Relaxed structures from a DFT study of these cases:
- an O vacancy with added NH near the interface of Si4O5N2 on Si(001)
- an O vacancy near the interface of Si4O5N2 on Si(001)

They can include metastable forms and reference structures, such as a clean host or a free molecule. Learned potentials proposed many of the starting structures, and made any amorphous part.

A periodic cell (H7N23O53Si154, charge -1, net moment 1 μB), relaxed in r2SCAN:
237
Lattice="11.5491 0 0 0 11.5491 0 -0.5436 -0.5228 28.8671" pbc="T T T"
O 10.907 7.289 0.164
O 0.399 11.339 0.273
O 3.302 11.316 0.306
Si 10.305 11.414 0.493
Si 2.196 3.55 0.646
Si 9.294 3.836 0.573
O 5.148 6.015 0.581
Si 4.569 7.525 0.643
Si 4.943 11.247 0.623
Si 5.197 3.276 0.824
Si 9.462 7.444 1.008
Si 2.271 7.577 1.009
Si 1.844 11.342 1.106
Si 9.558 1.778 1.803
O 5.56 8.068 1.815
Si 5.469 5.228 2.031
Si 1.786 5.514 2.013
Si 9.548 9.578 1.955
Si 5.484 1.448 2.126
Si 1.832 1.818 2.217
Si 9.367 5.509 2.228
Si 5.534 9.655 2.278
Si 1.814 9.415 2.368
Si 7.581 1.713 3.251
Si 11.351 1.847 3.401
Si 7.381 5.598 3.415
Si 11.396 5.55 3.419
Si 7.614 9.644 3.383
Si 3.643 5.549 3.495
Si 11.335 9.445 3.506
Si 3.692 1.716 3.617
Si 3.686 9.554 3.727
Si 7.486 3.639 4.729
Si 7.494 7.602 4.704
Si 7.581 -0.074 4.811
Si 11.371 3.693 4.85
Si 11.348 7.489 4.808
Si 11.361 11.437 4.778
Si 3.691 3.675 4.906
Si 3.69 7.503 4.867
Si 3.639 11.437 5.039
Si 9.403 7.521 6.135
Si 1.738 3.673 6.228
Si 5.635 3.664 6.21
Si 9.407 3.69 6.154
Si 1.729 7.524 6.182
Si 5.633 7.547 6.179
Si 1.666 11.421 6.246
Si 5.653 11.415 6.212
Si 9.474 11.431 6.187
Si 5.638 5.616 7.544
Si 9.416 5.617 7.532
Si 1.706 9.463 7.53
Si 5.611 9.473 7.544
Si 9.439 9.468 7.503
Si 1.719 1.77 7.602
Si 5.617 1.756 7.583
Si 9.449 1.783 7.561
Si 1.738 5.617 7.569
Si 3.673 1.742 8.914
Si 7.529 1.747 8.931
Si 11.359 1.768 8.949
Si 3.69 5.624 8.911
Si 7.526 5.619 8.939
Si 11.35 5.619 8.92
Si 3.645 9.484 8.87
Si 7.533 9.48 8.902
Si 11.353 9.476 8.898
Si -0.18 -0.17 10.307
Si 3.655 -0.177 10.282
Si 7.517 -0.17 10.313
Si -0.176 3.684 10.289
Si 3.679 3.666 10.255
Si 7.512 3.668 10.264
Si -0.178 7.576 10.267
Si 3.655 7.584 10.255
Si 7.525 7.572 10.272
Si 1.768 3.644 11.63
Si 9.428 3.626 11.602
Si 5.592 3.675 11.622
Si 1.743 7.55 11.649
Si 9.458 7.598 11.618
Si 5.58 7.651 11.605
Si 1.758 -0.18 11.682
Si 5.561 -0.168 11.658
Si 9.45 -0.165 11.675
Si 9.469 5.598 12.82
Si 5.532 5.685 12.842
Si 5.556 1.749 13.014
Si 1.753 5.575 12.954
Si 1.743 1.744 13.058
Si 9.439 1.749 13.051
Si 1.8 9.453 13.071
Si 5.611 9.517 13.107
Si 9.443 9.485 13.068
Si 7.512 5.764 14.036
Si -0.229 5.405 14.223
Si 3.692 5.664 14.308
Si -0.189 1.693 14.441
Si 7.476 1.722 14.378
Si 3.671 1.801 14.439
Si -0.156 9.403 14.392
Si 3.707 9.454 14.526
Si 7.553 9.619 14.514
Si 7.329 3.854 15.29
Si -0.126 7.328 15.486
Si 7.524 7.54 15.585
Si 3.611 3.796 15.746
Si -0.186 -0.256 15.81
Si 3.725 -0.109 15.824
Si -0.261 3.601 15.832
Si 3.734 7.469 15.87
Si 7.62 -0.019 16.051
Si 9.073 3.855 16.747
Si 5.621 4.438 16.8
Si 9.486 7.074 16.754
Si 5.777 6.787 16.943
Si 1.686 6.879 16.904
Si 1.737 0.155 17.043
H 1.713 1.654 17.063
Si 1.706 4.376 17.056
Si 5.581 -0.045 17.304
N 9.292 5.427 17.418
Si 9.679 -0.038 17.469
O 8.311 2.761 17.789
H 0.198 8.014 18.19
N 1.219 7.96 18.186
O 5.372 10.109 18.214
N 5.656 1.339 18.433
O 6.043 3.95 18.353
N 9.791 7.643 18.41
O 10.246 1.117 18.532
O 6.284 6.967 18.506
O 9.468 10.24 18.469
Si 6.905 2.596 18.606
O 1.977 3.713 18.551
Si 9.708 6.006 18.947
Si 1.843 -0.051 19.383
Si 9.374 8.943 19.424
O 11.143 5.463 19.469
O 3.412 8.658 19.541
Si 4.425 9.934 19.543
N 3.564 -0.105 19.617
Si 1.801 8.4 19.711
Si 4.544 1.317 19.791
Si 7.132 7.05 19.883
Si 10.866 1.33 20.034
N 1.044 1.495 19.965
Si 1.924 3.044 20.028
N 7.792 8.656 20.015
O 7.407 2.313 20.113
N 8.492 5.926 20.123
N 1.207 10.018 20.136
N 3.486 2.523 20.57
O 1.374 7.11 20.718
O 7.553 -0.311 20.81
Si 0.458 5.713 20.829
O 10.37 9.037 20.759
O 5.401 9.691 20.813
O 10.588 0.008 20.917
O 10.145 2.514 20.887
H 6.143 6.818 20.936
O 1.332 4.301 20.979
Si 7.005 9.736 21.069
Si 7.048 1.179 21.236
Si -0.118 10.213 21.207
N 5.369 1.154 21.349
Si 9.018 5.646 21.732
N 10.75 5.871 22.034
H 2.899 0.52 22.087
Si 3.879 1.61 22.072
O 8.624 4.156 22.227
Si 9.255 2.672 22.258
O 8.002 1.647 22.455
O 8.096 6.693 22.557
O 7.31 9.265 22.603
O 0.479 10.393 22.714
Si 7.225 7.812 23.319
O 5.637 7.423 23.365
O 3.947 2.047 23.643
O 10.184 2.44 23.552
H 1.243 4.715 23.744
Si 10.96 6.163 23.723
O 10.803 7.747 24.077
Si 0.994 10.904 24.189
H 7.075 4.381 24.331
N 0.86 5.461 24.311
O 3.223 8.092 24.334
O 2.509 -0.063 24.367
O 9.643 5.536 24.458
O 0.063 0.577 24.678
Si 4.703 7.511 24.686
Si 3.579 1.042 24.913
Si 10.475 1.682 24.948
N 7.833 7.749 24.919
N 0.875 9.491 25.14
N 7.107 4.953 25.163
Si 8.382 6.086 25.32
Si 10.902 8.76 25.349
O 4.91 0.268 25.416
O 4.597 6.025 25.368
O 9.786 9.922 25.423
Si 2.195 8.507 25.544
O 9.192 0.928 25.587
N 5.375 8.618 25.817
O 10.962 2.814 25.979
Si 1.348 5.551 25.968
Si 7.055 8.831 26.034
N 7.268 10.552 26.016
O 3.027 1.956 26.127
Si 5.731 5.143 26.164
O 1.806 7.081 26.212
Si 8.894 11.021 26.237
O 2.479 4.474 26.391
O 2.961 9.386 26.648
Si 5.927 -0.083 26.652
O 10.873 7.922 26.725
N 5.097 3.671 26.787
N 8.868 6.157 26.943
Si 3.402 3.288 27.014
N 0.004 5.264 27.01
Si 4.453 9.099 27.172
O 6.487 1.297 27.29
Si -0.399 3.627 27.357
O 6.292 6.036 27.409
Si 10.455 6.515 27.43
O 7.451 8.381 27.55
O 9.225 11.017 27.825
Si 6.08 2.751 27.925
N 5.1 10.534 27.877
Si 7.624 6.795 27.951
O 0.734 2.832 28.175
O 4.365 7.875 28.203
O 9.902 3.612 28.347
O 7.444 3.441 28.451
H 1.208 7.303 28.521
N 3.193 2.981 28.723

A periodic cell (H7N23O53Si154, charge -2), relaxed in r2SCAN:
237
Lattice="11.5491 0 0 0 11.5491 0 -0.5436 -0.5228 28.8671" pbc="T T T"
O 10.908 7.283 0.159
O 0.409 11.328 0.25
O 3.304 11.307 0.291
Si 10.316 11.407 0.492
Si 2.201 3.545 0.649
Si 9.295 3.825 0.569
O 5.15 6.008 0.574
Si 4.57 7.517 0.636
Si 4.944 11.242 0.623
Si 5.2 3.269 0.825
Si 9.465 7.439 1.011
Si 2.274 7.569 1.008
Si 1.848 11.335 1.097
Si 9.56 1.768 1.796
O 5.572 8.068 1.794
Si 5.472 5.221 2.027
Si 1.787 5.506 2.012
Si 9.552 9.576 1.952
Si 5.487 1.439 2.121
Si 1.834 1.81 2.21
Si 9.37 5.499 2.222
Si 5.541 9.65 2.272
Si 1.818 9.41 2.363
Si 7.585 1.708 3.241
Si 11.353 1.837 3.394
Si 11.397 5.545 3.415
Si 7.383 5.591 3.41
Si 7.619 9.636 3.379
Si 3.646 5.542 3.491
Si 11.34 9.438 3.504
Si 3.694 1.71 3.61
Si 3.692 9.546 3.72
Si 7.483 3.632 4.726
Si 7.499 7.594 4.704
Si 7.586 -0.079 4.806
Si 11.37 3.685 4.844
Si 11.35 7.482 4.809
Si 11.365 11.429 4.777
Si 3.691 3.668 4.903
Si 3.692 7.496 4.867
Si 3.645 11.43 5.033
Si 9.406 3.683 6.149
Si 9.405 7.514 6.137
Si 1.738 3.667 6.224
Si 5.635 3.661 6.209
Si 1.731 7.518 6.182
Si 5.636 7.54 6.177
Si 1.673 11.412 6.243
Si 5.658 11.409 6.209
Si 9.477 11.422 6.185
Si 5.635 5.61 7.54
Si 9.419 5.608 7.528
Si 1.711 9.455 7.53
Si 5.613 9.467 7.54
Si 9.441 9.461 7.5
Si 1.722 1.764 7.596
Si 5.618 1.751 7.578
Si 9.45 1.776 7.555
Si 1.738 5.609 7.564
Si 3.675 1.735 8.911
Si 7.53 1.74 8.926
Si 11.36 1.76 8.944
Si 3.689 5.619 8.91
Si 7.527 5.613 8.934
Si 11.351 5.611 8.918
Si 3.649 9.476 8.872
Si 7.535 9.475 8.9
Si 11.355 9.47 8.897
Si -0.181 -0.174 10.306
Si 3.656 -0.183 10.282
Si 7.517 -0.177 10.312
Si -0.173 3.676 10.287
Si 3.68 3.66 10.253
Si 7.512 3.661 10.26
Si -0.177 7.569 10.265
Si 3.656 7.574 10.258
Si 7.527 7.565 10.27
Si 1.77 3.636 11.628
Si 9.429 3.619 11.598
Si 5.593 3.668 11.618
Si 1.744 7.544 11.645
Si 5.582 7.643 11.602
Si 9.459 7.593 11.614
Si 1.757 -0.185 11.679
Si 5.562 -0.174 11.655
Si 9.45 -0.17 11.674
Si 9.47 5.592 12.815
Si 5.534 5.677 12.839
Si 1.753 5.57 12.949
Si 5.556 1.743 13.01
Si 1.745 1.737 13.058
Si 9.438 1.742 13.05
Si 1.8 9.447 13.065
Si 5.611 9.511 13.105
Si 9.442 9.479 13.066
Si 7.514 5.756 14.037
Si -0.228 5.4 14.221
Si 3.693 5.659 14.307
Si -0.189 1.688 14.442
Si 7.475 1.717 14.379
Si 3.673 1.796 14.44
Si -0.155 9.398 14.389
Si 3.705 9.448 14.524
Si 7.553 9.612 14.516
Si 7.327 3.848 15.293
Si -0.126 7.323 15.484
Si 7.521 7.531 15.584
Si 3.612 3.79 15.745
Si -0.19 -0.262 15.809
Si 3.727 -0.116 15.823
Si -0.259 3.598 15.83
Si 3.733 7.464 15.868
Si 7.622 -0.028 16.048
Si 9.075 3.849 16.745
Si 9.485 7.071 16.748
Si 5.62 4.434 16.8
Si 5.775 6.778 16.939
Si 1.686 6.872 16.898
Si 1.735 0.151 17.038
Si 1.704 4.374 17.05
H 1.708 1.65 17.074
Si 5.584 -0.052 17.3
N 9.291 5.423 17.418
Si 9.678 -0.041 17.465
O 8.314 2.762 17.799
H 0.199 8.011 18.187
N 1.22 7.953 18.185
O 5.375 10.105 18.221
N 5.659 1.331 18.436
O 6.039 3.944 18.358
N 9.791 7.639 18.41
O 10.244 1.111 18.537
O 6.281 6.964 18.507
O 9.47 10.241 18.476
Si 6.905 2.593 18.606
O 1.976 3.712 18.551
Si 9.708 6.003 18.942
Si 1.842 -0.056 19.376
Si 9.374 8.939 19.422
O 11.141 5.457 19.47
O 3.411 8.653 19.548
Si 4.424 9.929 19.545
N 3.562 -0.111 19.621
Si 1.8 8.395 19.708
Si 4.544 1.311 19.788
Si 7.132 7.046 19.879
Si 10.867 1.324 20.033
N 1.044 1.491 19.967
Si 1.924 3.04 20.024
N 7.792 8.652 20.015
O 7.403 2.311 20.116
N 8.492 5.922 20.122
N 1.206 10.013 20.133
N 3.486 2.519 20.569
O 1.374 7.105 20.72
O 7.551 -0.316 20.813
Si 0.459 5.708 20.827
O 10.368 9.032 20.761
O 5.4 9.686 20.817
O 10.59 0.006 20.924
O 10.145 2.509 20.889
H 6.148 6.813 20.937
O 1.333 4.296 20.98
Si 7.004 9.73 21.068
Si 7.046 1.175 21.236
Si -0.117 10.208 21.204
N 5.367 1.147 21.351
Si 9.018 5.641 21.727
N 10.751 5.864 22.033
H 2.893 0.518 22.087
Si 3.875 1.605 22.068
O 8.624 4.152 22.226
Si 9.254 2.667 22.257
O 8 1.643 22.456
O 8.099 6.687 22.556
O 7.311 9.261 22.603
O 0.483 10.383 22.711
Si 7.227 7.806 23.317
O 5.639 7.416 23.361
O 3.945 2.043 23.64
O 10.181 2.436 23.553
H 1.243 4.71 23.739
Si 10.96 6.157 23.72
O 10.805 7.742 24.071
Si 0.996 10.897 24.185
H 7.078 4.376 24.326
N 0.861 5.455 24.307
O 3.225 8.083 24.327
O 2.511 -0.07 24.364
O 9.645 5.531 24.456
O 0.064 0.57 24.668
Si 4.706 7.504 24.683
Si 3.581 1.036 24.911
Si 10.478 1.677 24.947
N 7.835 7.743 24.916
N 0.877 9.484 25.136
N 7.108 4.948 25.158
Si 8.383 6.081 25.319
Si 10.903 8.753 25.344
O 4.913 0.261 25.409
O 4.6 6.018 25.362
O 9.788 9.917 25.416
Si 2.198 8.5 25.538
O 9.196 0.921 25.586
N 5.377 8.613 25.81
O 10.974 2.806 25.974
Si 1.349 5.544 25.965
Si 7.056 8.825 26.031
N 7.27 10.546 26.01
O 3.028 1.95 26.122
Si 5.733 5.135 26.162
O 1.808 7.075 26.206
Si 8.896 11.014 26.236
O 2.482 4.466 26.383
Si 5.928 -0.09 26.648
O 2.965 9.385 26.636
O 10.874 7.914 26.718
N 5.099 3.664 26.781
N 8.869 6.152 26.94
Si 3.405 3.282 27.014
N 0.005 5.258 27.004
Si 4.453 9.093 27.168
O 6.489 1.292 27.28
Si -0.394 3.619 27.355
O 6.296 6.033 27.401
Si 10.457 6.508 27.428
O 7.452 8.375 27.545
O 9.229 11.005 27.821
Si 6.081 2.743 27.926
N 5.102 10.527 27.871
Si 7.626 6.79 27.953
O 0.743 2.832 28.17
O 4.356 7.861 28.187
O 9.901 3.598 28.334
O 7.449 3.435 28.438
H 1.21 7.296 28.52
N 3.197 2.975 28.718

A periodic cell (H7N23O53Si154, charge -1, net moment 1 μB), relaxed in r2SCAN:
237
Lattice="11.5491 0 0 0 11.5491 0 -0.5436 -0.5228 28.8671" pbc="T T T"
O 10.915 7.298 0.166
O 3.304 11.33 0.32
O 0.395 11.356 0.291
Si 10.3 11.425 0.491
Si 2.197 3.561 0.647
Si 9.299 3.848 0.569
O 5.147 6.026 0.587
Si 4.571 7.537 0.647
Si 4.947 11.256 0.62
Si 5.199 3.286 0.822
Si 9.47 7.452 1.004
Si 2.271 7.588 1.006
Si 1.845 11.355 1.113
Si 9.561 1.792 1.807
O 5.554 8.073 1.833
Si 5.471 5.238 2.033
Si 1.79 5.527 2.014
Si 9.552 9.585 1.953
Si 5.487 1.459 2.13
Si 1.836 1.83 2.224
Si 9.375 5.52 2.227
Si 5.534 9.665 2.279
Si 1.816 9.424 2.367
Si 7.584 1.721 3.258
Si 11.353 1.86 3.406
Si 7.388 5.607 3.413
Si 11.402 5.559 3.422
Si 7.617 9.654 3.381
Si 3.646 5.561 3.497
Si 11.338 9.457 3.504
Si 3.695 1.724 3.622
Si 3.685 9.566 3.728
Si 7.497 3.65 4.728
Si 7.499 7.613 4.698
Si 7.583 -0.067 4.811
Si 11.355 7.5 4.804
Si 11.364 11.447 4.775
Si 3.697 3.687 4.906
Si 11.378 3.704 4.853
Si 3.696 7.514 4.864
Si 3.639 11.446 5.041
Si 9.408 7.532 6.129
Si 9.479 -0.109 6.184
Si 1.746 3.683 6.231
Si 5.642 3.672 6.204
Si 9.415 3.7 6.157
Si 1.735 7.535 6.18
Si 5.639 7.559 6.172
Si 1.667 11.433 6.247
Si 5.655 11.422 6.209
Si 5.65 5.63 7.536
Si 9.421 5.63 7.535
Si 1.71 9.474 7.531
Si 5.616 9.48 7.544
Si 9.447 9.477 7.504
Si 1.724 1.779 7.604
Si 5.623 1.764 7.575
Si 9.457 1.79 7.56
Si 1.746 5.629 7.572
Si 3.682 1.752 8.908
Si 7.533 1.754 8.92
Si 3.704 5.638 8.902
Si 7.531 5.632 8.936
Si 11.356 5.631 8.923
Si 3.65 9.495 8.868
Si 7.538 9.486 8.901
Si 11.359 9.482 8.901
Si 11.366 1.777 8.95
Si 3.695 3.68 10.239
Si 7.519 3.674 10.246
Si -0.171 -0.161 10.307
Si 3.664 -0.165 10.277
Si 7.522 -0.159 10.303
Si -0.17 3.691 10.289
Si -0.171 7.585 10.274
Si 3.663 7.594 10.252
Si 7.531 7.58 10.274
Si 9.426 3.637 11.59
Si 1.789 3.664 11.617
Si 5.606 3.68 11.608
Si 9.46 7.601 11.626
Si 5.585 7.661 11.611
Si 1.77 -0.171 11.681
Si 5.572 -0.16 11.656
Si 9.45 -0.153 11.664
Si 1.752 7.555 11.657
Si 9.474 5.594 12.825
Si 5.541 5.684 12.83
Si 1.775 1.761 13.046
Si 5.577 1.761 13.007
Si 9.448 1.757 13.041
Si 1.757 5.575 12.966
Si 1.814 9.465 13.075
Si 5.609 9.53 13.116
Si 9.433 9.504 13.058
Si 7.514 5.774 14.033
Si -0.229 5.383 14.229
Si 3.711 5.664 14.296
Si -0.163 9.356 14.341
Si 7.489 1.737 14.381
Si -0.163 1.763 14.377
Si 3.699 1.808 14.438
Si 3.713 9.452 14.544
Si 7.552 9.632 14.517
Si 7.342 3.869 15.296
Si -0.118 7.306 15.475
Si 7.532 7.548 15.582
Si 3.622 3.803 15.742
Si 3.739 -0.096 15.836
Si -0.251 3.586 15.848
Si 3.725 7.448 15.86
Si 7.626 0.005 16.059
Si -0.111 10.658 16.291
Si 9.086 3.878 16.758
Si 5.63 4.456 16.803
Si 9.498 7.109 16.759
H 1.559 1.694 16.874
Si 5.777 6.813 16.94
Si 1.751 0.225 17.044
Si 1.667 6.906 16.956
Si 1.715 4.396 17.051
H 0.06 9.495 17.243
Si 5.584 -0.036 17.347
N 9.31 5.45 17.41
Si 9.639 -0.062 17.544
O 8.317 2.782 17.792
N 1.317 7.876 18.216
O 5.364 10.139 18.275
N 5.658 1.369 18.443
O 6.055 3.973 18.355
N 9.685 7.686 18.404
O 10.246 1.12 18.549
O 1.995 3.709 18.532
O 6.285 6.997 18.499
Si 6.915 2.617 18.618
O 9.216 10.319 18.593
Si 9.693 6.055 18.946
Si 1.849 -0.004 19.39
O 11.121 5.507 19.474
Si 9.316 8.961 19.459
Si 4.415 9.974 19.622
N 3.566 -0.056 19.653
Si 1.788 8.397 19.67
O 3.418 8.714 19.693
Si 4.543 1.362 19.807
Si 7.105 7.049 19.901
N 1.039 1.539 19.976
Si 1.919 3.086 20.03
Si 10.866 1.356 20.053
O 7.421 2.32 20.119
N 8.476 5.931 20.125
N 7.756 8.641 20.105
N 1.184 10.066 20.082
N 3.484 2.571 20.583
Si 0.452 5.772 20.82
O 1.344 7.165 20.784
O 10.348 9.072 20.762
O 7.558 -0.292 20.875
O 10.134 2.545 20.894
H 6.101 6.761 20.927
O 5.399 9.766 20.893
O 10.593 0.047 20.955
O 1.326 4.35 20.961
Si 6.999 9.759 21.133
Si -0.113 10.234 21.179
Si 7.05 1.203 21.259
N 5.37 1.21 21.364
Si 9.012 5.661 21.727
N 10.738 5.882 22.038
H 2.889 0.571 22.102
Si 3.874 1.655 22.08
O 8.614 4.18 22.249
Si 9.251 2.7 22.266
O 7.995 1.685 22.481
O 8.098 6.705 22.572
O 7.308 9.295 22.673
O 0.5 10.384 22.695
Si 7.231 7.821 23.336
O 5.643 7.423 23.379
O 10.187 2.462 23.558
O 3.943 2.075 23.663
H 1.344 4.85 23.69
Si 10.953 6.172 23.717
O 10.784 7.757 24.079
Si 0.997 10.902 24.165
H 7.078 4.388 24.339
N 0.854 5.473 24.317
O 3.224 8.096 24.345
O 2.51 -0.057 24.373
O 9.656 5.54 24.485
O 0.058 0.571 24.66
Si 4.705 7.518 24.69
Si 3.575 1.052 24.913
Si 10.482 1.685 24.937
N 7.832 7.748 24.941
N 0.875 9.495 25.137
N 7.112 4.954 25.177
Si 8.386 6.089 25.328
Si 10.902 8.766 25.344
O 4.91 0.281 25.421
O 4.598 6.034 25.381
O 9.785 9.928 25.435
Si 2.192 8.512 25.548
O 9.196 0.937 25.589
N 5.376 8.627 25.825
O 10.978 2.801 25.985
Si 1.349 5.561 25.965
Si 7.057 8.837 26.043
N 7.269 10.56 26.027
O 3.028 1.956 26.143
Si 5.733 5.151 26.168
O 1.816 7.087 26.231
Si 8.895 11.032 26.234
O 2.478 4.482 26.399
Si 5.928 -0.073 26.649
O 10.875 7.928 26.726
O 2.957 9.393 26.658
N 5.096 3.679 26.794
Si 3.401 3.295 27.012
N 0.005 5.269 27.009
N 8.867 6.16 26.957
Si 4.45 9.111 27.172
O 6.489 1.304 27.3
Si -0.397 3.63 27.349
O 6.291 6.039 27.422
Si 10.457 6.522 27.427
O 7.447 8.39 27.565
O 9.223 11.034 27.829
Si 6.081 2.759 27.923
N 5.098 10.547 27.88
Si 7.622 6.803 27.954
O 0.728 2.84 28.189
O 4.372 7.897 28.221
O 9.902 3.615 28.341
O 7.439 3.449 28.468
H 1.209 7.311 28.519
N 3.193 2.992 28.73

A periodic cell (H7N23O53Si154, charge -1, net moment 1 μB), relaxed in r2SCAN:
237
Lattice="11.5491 0 0 0 11.5491 0 -0.5436 -0.5228 28.8671" pbc="T T T"
O 10.906 7.289 0.168
O 0.39 11.342 0.296
O 3.3 11.316 0.322
Si 10.295 11.411 0.495
Si 2.193 3.548 0.642
Si 9.294 3.838 0.574
O 5.142 6.016 0.588
Si 4.566 7.527 0.649
Si 4.943 11.244 0.622
Si 5.197 3.276 0.821
Si 9.46 7.441 1.005
Si 2.266 7.58 1.009
Si 1.841 11.342 1.116
Si 9.556 1.781 1.809
O 5.549 8.063 1.834
Si 5.465 5.228 2.034
Si 1.785 5.515 2.012
Si 9.546 9.573 1.959
Si 5.482 1.449 2.129
Si 1.831 1.82 2.223
Si 9.367 5.51 2.23
Si 5.529 9.654 2.283
Si 1.812 9.413 2.373
Si 7.579 1.711 3.26
Si 11.349 1.85 3.406
Si 11.398 5.55 3.421
Si 7.38 5.598 3.417
Si 7.61 9.644 3.388
Si 3.64 5.55 3.499
Si 11.333 9.446 3.51
Si 3.691 1.715 3.623
Si 3.682 9.555 3.734
Si 7.49 3.64 4.73
Si 7.491 7.601 4.705
Si 7.577 -0.075 4.816
Si 11.35 7.488 4.807
Si 11.358 11.439 4.779
Si 3.693 3.676 4.908
Si 11.375 3.694 4.852
Si 3.691 7.502 4.869
Si 3.635 11.438 5.044
Si 9.403 7.521 6.133
Si 1.741 3.673 6.231
Si 5.637 3.662 6.21
Si 9.411 3.692 6.153
Si 1.729 7.523 6.183
Si 5.632 7.545 6.182
Si 1.663 11.426 6.25
Si 5.649 11.416 6.216
Si 9.472 11.434 6.189
Si 5.643 5.615 7.549
Si 9.415 5.616 7.536
Si 1.704 9.465 7.532
Si 5.611 9.471 7.547
Si 9.441 9.468 7.506
Si 1.72 1.772 7.608
Si 5.618 1.757 7.587
Si 9.452 1.788 7.562
Si 1.74 5.617 7.575
Si 3.675 1.747 8.919
Si 7.532 1.755 8.929
Si 3.693 5.622 8.914
Si 7.531 5.615 8.944
Si 11.35 5.618 8.923
Si 3.644 9.487 8.868
Si 7.533 9.478 8.903
Si 11.354 9.475 8.901
Si 11.361 1.772 8.952
Si -0.175 -0.167 10.306
Si 3.66 -0.174 10.279
Si 7.53 -0.162 10.3
Si -0.177 3.683 10.294
Si 3.678 3.669 10.265
Si 7.508 3.669 10.273
Si -0.177 7.574 10.268
Si 3.657 7.586 10.251
Si 7.53 7.567 10.273
Si 5.579 -0.151 11.641
Si 9.426 3.62 11.605
Si 1.767 3.651 11.645
Si 5.587 3.689 11.64
Si 5.583 7.65 11.601
Si 9.459 7.591 11.624
Si 1.763 -0.177 11.681
Si 9.454 -0.17 11.674
Si 1.743 7.548 11.651
Si 9.462 5.588 12.821
Si 5.5 5.703 12.87
Si 5.56 1.755 13.018
Si 1.742 5.583 12.974
Si 1.75 1.744 13.067
Si 9.441 1.739 13.053
Si 1.812 9.454 13.066
Si 5.642 9.531 13.07
Si 9.46 9.482 13.071
Si 7.502 5.759 14.028
Si -0.245 5.409 14.233
Si -0.187 1.674 14.44
Si 7.478 1.711 14.383
Si 3.655 5.701 14.35
Si -0.142 9.392 14.397
Si 3.679 1.809 14.452
Si 3.753 9.462 14.463
Si 7.564 9.608 14.509
Si 7.326 3.849 15.284
Si -0.133 7.327 15.504
Si 7.543 7.524 15.576
Si -0.17 -0.269 15.816
Si 3.742 -0.126 15.811
Si -0.266 3.581 15.824
Si 3.6 3.813 15.757
Si 3.744 7.645 16.039
Si 7.62 -0.031 16.062
Si 9.071 3.843 16.745
Si 5.622 4.447 16.795
Si 9.49 7.066 16.77
Si 5.799 6.795 16.937
Si 1.758 0.126 17.046
H 1.741 1.627 17.037
Si 1.575 6.841 17.007
Si 1.687 4.355 17.069
H 3.46 8.694 17.102
Si 5.577 -0.064 17.333
N 9.301 5.405 17.414
Si 9.688 -0.054 17.476
O 8.298 2.742 17.772
N 1.228 7.849 18.24
O 6.044 3.951 18.342
O 5.384 10.114 18.268
N 5.645 1.342 18.431
N 9.71 7.619 18.41
O 10.244 1.107 18.532
O 1.966 3.676 18.55
O 6.32 6.96 18.494
O 9.46 10.229 18.465
Si 6.897 2.593 18.603
Si 9.698 5.996 18.951
Si 1.837 -0.075 19.395
Si 9.382 8.928 19.424
O 11.117 5.434 19.489
N 3.559 -0.104 19.628
Si 4.414 9.926 19.595
Si 1.771 8.349 19.687
O 3.404 8.668 19.667
Si 4.533 1.316 19.794
Si 7.143 7.056 19.883
Si 10.861 1.315 20.04
N 1.036 1.478 19.97
Si 1.908 3.03 20.038
N 7.796 8.66 20.033
O 7.404 2.314 20.109
N 8.481 5.91 20.134
N 1.194 10.013 20.128
N 3.476 2.521 20.578
O 7.562 -0.306 20.821
Si 0.451 5.712 20.832
O 1.356 7.098 20.788
O 10.361 9.027 20.767
O 10.575 -0.001 20.928
O 10.135 2.503 20.888
H 6.141 6.828 20.927
O 5.412 9.715 20.857
O 1.317 4.286 20.983
Si 7.016 9.741 21.084
Si 7.046 1.181 21.236
Si -0.119 10.201 21.196
N 5.367 1.162 21.351
Si 9.011 5.631 21.735
N 10.738 5.851 22.046
H 2.9 0.516 22.1
Si 3.875 1.61 22.073
O 8.616 4.146 22.246
Si 9.251 2.664 22.259
O 7.992 1.648 22.462
O 8.095 6.673 22.58
O 7.329 9.267 22.623
O 0.469 10.387 22.716
Si 7.232 7.809 23.321
O 5.641 7.425 23.373
O 10.183 2.426 23.553
O 3.943 2.045 23.651
H 1.342 4.83 23.701
Si 10.953 6.154 23.722
O 10.786 7.741 24.079
Si 0.989 10.894 24.183
H 7.074 4.382 24.335
N 0.854 5.459 24.324
O 3.22 8.086 24.345
O 2.505 -0.072 24.377
O 9.654 5.525 24.489
O 0.062 0.565 24.694
Si 4.703 7.51 24.686
Si 3.573 1.037 24.911
Si 10.475 1.673 24.946
N 7.83 7.742 24.931
N 0.871 9.481 25.143
N 7.108 4.945 25.173
Si 8.382 6.082 25.324
Si 10.898 8.752 25.345
O 4.905 0.266 25.423
O 4.597 6.023 25.373
O 9.782 9.915 25.434
O 9.189 0.925 25.595
Si 2.191 8.501 25.55
N 5.373 8.615 25.825
O 10.955 2.804 25.986
Si 1.347 5.551 25.971
Si 7.054 8.826 26.038
N 7.265 10.549 26.025
O 3.026 1.949 26.134
Si 5.73 5.142 26.165
O 1.814 7.077 26.235
Si 8.892 11.018 26.237
O 2.477 4.473 26.403
Si 5.925 -0.085 26.651
O 10.87 7.917 26.728
O 2.956 9.383 26.659
N 5.095 3.669 26.792
Si 3.4 3.284 27.011
N 0.002 5.261 27.015
N 8.861 6.151 26.954
Si 4.449 9.099 27.173
O 6.485 1.293 27.3
Si -0.402 3.623 27.353
O 6.285 6.03 27.42
Si 10.451 6.512 27.429
O 7.444 8.379 27.559
O 9.219 11.016 27.831
Si 6.079 2.75 27.922
N 5.097 10.535 27.883
Si 7.617 6.793 27.952
O 0.727 2.827 28.182
O 4.368 7.884 28.22
O 9.905 3.611 28.357
O 7.44 3.438 28.463
H 1.202 7.307 28.524
N 3.191 2.978 28.727
